Relaxed structures from a DFT study of Co(cyclo[C(CHCH3)CHCHCHCH]) adsorbed on Si-terminated CoSi2(111)

They can include metastable forms and reference structures, such as a clean host or a free molecule. Learned potentials proposed many of the starting structures, and made any amorphous part.

A slab (C7Co37H8Si72), relaxed in rev-vdW-DF2 with the first 54 atoms held:
124
Lattice="11.3475 0 0 -5.6737 9.8272 0 0 0 27.5" pbc="T T F"
Si 0 2.184 6
Si 3.783 2.184 6
Si 7.565 2.184 6
Si -1.891 5.46 6
Si 1.891 5.46 6
Si 5.674 5.46 6
Si -3.782 8.735 6
Si 0 8.735 6
Si 3.783 8.735 6
Co 1.891 1.092 6.772
Co 5.674 1.092 6.772
Co 9.456 1.092 6.772
Co 0 4.368 6.772
Co 3.783 4.368 6.772
Co 7.565 4.368 6.772
Co -1.891 7.643 6.772
Co 1.891 7.643 6.772
Co 5.674 7.643 6.772
Si 0 0 7.544
Si 3.783 0 7.544
Si 7.565 0 7.544
Si -1.891 3.276 7.544
Si 1.891 3.276 7.544
Si 5.674 3.276 7.544
Si -3.783 6.552 7.544
Si 0 6.552 7.544
Si 3.783 6.552 7.544
Si 1.891 1.092 9.088
Si 5.674 1.092 9.088
Si 9.456 1.092 9.088
Si 0 4.368 9.088
Si 3.783 4.368 9.088
Si 7.565 4.368 9.088
Si -1.891 7.643 9.088
Si 1.891 7.643 9.088
Si 5.674 7.643 9.088
Co 0 0 9.861
Co 3.783 0 9.861
Co 7.565 0 9.861
Co -1.891 3.276 9.861
Co 1.891 3.276 9.861
Co 5.674 3.276 9.861
Co -3.783 6.552 9.861
Co 0 6.552 9.861
Co 3.783 6.552 9.861
Si 0 2.184 10.633
Si 3.783 2.184 10.633
Si 7.565 2.184 10.633
Si -1.891 5.46 10.633
Si 1.891 5.46 10.633
Si 5.674 5.46 10.633
Si -3.782 8.735 10.633
Si 0 8.735 10.633
Si 3.783 8.735 10.633
Si 1.92 3.24 12.196
Si -1.859 3.268 12.186
Si 5.691 3.269 12.185
Si -3.758 6.542 12.188
Si 0.035 6.548 12.194
Si 3.802 6.55 12.192
Si -5.652 9.815 12.19
Si -1.861 9.813 12.19
Si 1.915 9.824 12.175
Co 7.584 2.186 12.907
Co 1.917 5.429 12.928
Co -1.857 5.456 12.935
Co 5.685 5.457 12.937
Co -3.761 8.727 12.94
Co 0.011 2.163 12.954
Co 3.82 2.159 12.959
Co 0.031 8.738 12.961
Co 3.797 8.74 12.958
Si 1.909 1.083 13.711
Si 5.709 1.08 13.741
Si 9.458 1.084 13.73
Si 3.804 4.347 13.721
Si 0.017 4.35 13.717
Si 7.583 4.382 13.684
Si -1.872 7.644 13.7
Si 1.91 7.624 13.684
Si 5.687 7.643 13.706
Si 7.58 2.233 15.148
Si 1.912 5.384 15.23
Si -1.874 5.471 15.24
Si 5.686 5.473 15.245
Si -0.013 2.143 15.268
Si 3.838 2.141 15.274
Si -3.768 8.728 15.26
Si 0.047 8.742 15.292
Si 3.766 8.743 15.287
Co 1.909 1.082 16.013
Co 0.014 4.332 16.036
Co 3.8 4.329 16.043
Co 7.579 4.375 15.986
Co 1.905 7.546 15.954
Co -1.867 7.655 15.998
Co 5.672 7.657 16.007
Co 5.833 1.099 16.09
Co 9.336 1.11 16.069
Si -1.869 3.323 16.645
Si 0 6.516 16.637
Si 3.824 0.009 16.685
Si 11.328 0.012 16.683
Si 1.901 3.256 16.7
Si 5.679 3.321 16.657
Si 3.8 6.519 16.662
Si -3.774 6.573 16.67
Si 1.918 9.626 16.918
Co 7.584 2.385 17.712
C 2.033 9.372 18.865
H 3.044 8.967 19.045
H 1.121 7.443 19.243
H -0.049 8.773 19.183
C 7.653 0.98 19.252
H 5.442 1.405 19.324
H 9.816 1.586 19.302
C 8.769 1.88 19.34
C 6.462 1.78 19.355
C 6.844 3.155 19.492
C 8.271 3.218 19.481
C 0.966 8.498 19.512
H 6.168 4 19.6
H 8.871 4.12 19.578
H 1.001 8.584 20.612

A slab (C7Co37H8Si72), relaxed in rev-vdW-DF2 with the first 54 atoms held:
124
Lattice="11.3475 0 0 -5.6737 9.8272 0 0 0 27.5" pbc="T T F"
Si 0 2.184 6
Si 3.783 2.184 6
Si 7.565 2.184 6
Si -1.891 5.46 6
Si 1.891 5.46 6
Si 5.674 5.46 6
Si -3.782 8.735 6
Si 0 8.735 6
Si 3.783 8.735 6
Co 1.891 1.092 6.772
Co 5.674 1.092 6.772
Co 9.456 1.092 6.772
Co 0 4.368 6.772
Co 3.783 4.368 6.772
Co 7.565 4.368 6.772
Co -1.891 7.643 6.772
Co 1.891 7.643 6.772
Co 5.674 7.643 6.772
Si 0 0 7.544
Si 3.783 0 7.544
Si 7.565 0 7.544
Si -1.891 3.276 7.544
Si 1.891 3.276 7.544
Si 5.674 3.276 7.544
Si -3.783 6.552 7.544
Si 0 6.552 7.544
Si 3.783 6.552 7.544
Si 1.891 1.092 9.088
Si 5.674 1.092 9.088
Si 9.456 1.092 9.088
Si 0 4.368 9.088
Si 3.783 4.368 9.088
Si 7.565 4.368 9.088
Si -1.891 7.643 9.088
Si 1.891 7.643 9.088
Si 5.674 7.643 9.088
Co 0 0 9.861
Co 3.783 0 9.861
Co 7.565 0 9.861
Co -1.891 3.276 9.861
Co 1.891 3.276 9.861
Co 5.674 3.276 9.861
Co -3.783 6.552 9.861
Co 0 6.552 9.861
Co 3.783 6.552 9.861
Si 0 2.184 10.633
Si 3.783 2.184 10.633
Si 7.565 2.184 10.633
Si -1.891 5.46 10.633
Si 1.891 5.46 10.633
Si 5.674 5.46 10.633
Si -3.782 8.735 10.633
Si 0 8.735 10.633
Si 3.783 8.735 10.633
Si 0.033 0.001 12.193
Si 3.805 -0.001 12.192
Si 1.919 3.239 12.187
Si -1.865 3.257 12.191
Si 5.7 3.258 12.191
Si -3.758 6.538 12.2
Si 0.016 6.539 12.184
Si 3.816 6.541 12.184
Si 1.917 9.826 12.175
Co 1.914 5.424 12.89
Co -3.759 8.735 12.941
Co 0.013 8.736 12.935
Co 3.819 8.738 12.934
Co 0.026 2.175 12.959
Co 3.807 2.173 12.961
Co 7.588 2.176 12.953
Co -1.865 5.442 12.958
Co 5.69 5.445 12.958
Si 1.913 7.638 13.595
Si 1.911 1.088 13.75
Si 5.701 1.084 13.726
Si 9.469 1.086 13.719
Si 0.014 4.35 13.722
Si 3.805 4.35 13.721
Si 7.582 4.354 13.715
Si -1.875 7.64 13.706
Si 5.695 7.641 13.708
Si 1.91 5.379 15.133
Si 0.007 2.174 15.277
Si 3.817 2.169 15.28
Si 7.584 2.176 15.282
Si -1.882 5.434 15.271
Si 5.698 5.437 15.27
Si -3.766 8.744 15.253
Si 0.04 8.75 15.259
Si 3.776 8.754 15.258
Co 1.906 7.537 15.819
Co 5.724 1.073 16.041
Co 9.445 1.083 16.028
Co 7.578 4.362 16.027
Co -1.886 7.649 16.01
Co 5.697 7.652 16.013
Co 1.91 1.091 16.074
Co 0.069 4.372 16.066
Co 3.746 4.369 16.064
Si -0.017 6.574 16.541
Si 3.824 6.572 16.541
Si 0.001 -0.001 16.695
Si -1.874 3.268 16.706
Si 5.677 3.264 16.709
Si -3.773 6.559 16.687
Si -1.867 9.823 16.703
Si 1.904 3.253 16.754
Si 1.911 9.676 16.835
Co 1.9 5.798 17.706
C 2.042 9.001 18.738
C 1.95 7.521 18.991
H 3.077 9.304 18.973
C 3.06 6.626 19.233
C 0.76 6.726 19.194
H 4.107 6.925 19.228
H -0.262 7.103 19.161
H 0.019 9.586 19.346
H 6.898 1.043 19.501
C 2.561 5.332 19.605
C 1.138 5.394 19.582
C 1.064 9.789 19.624
H 0.451 4.584 19.814
H 3.168 4.468 19.862
H 1.197 9.534 20.689
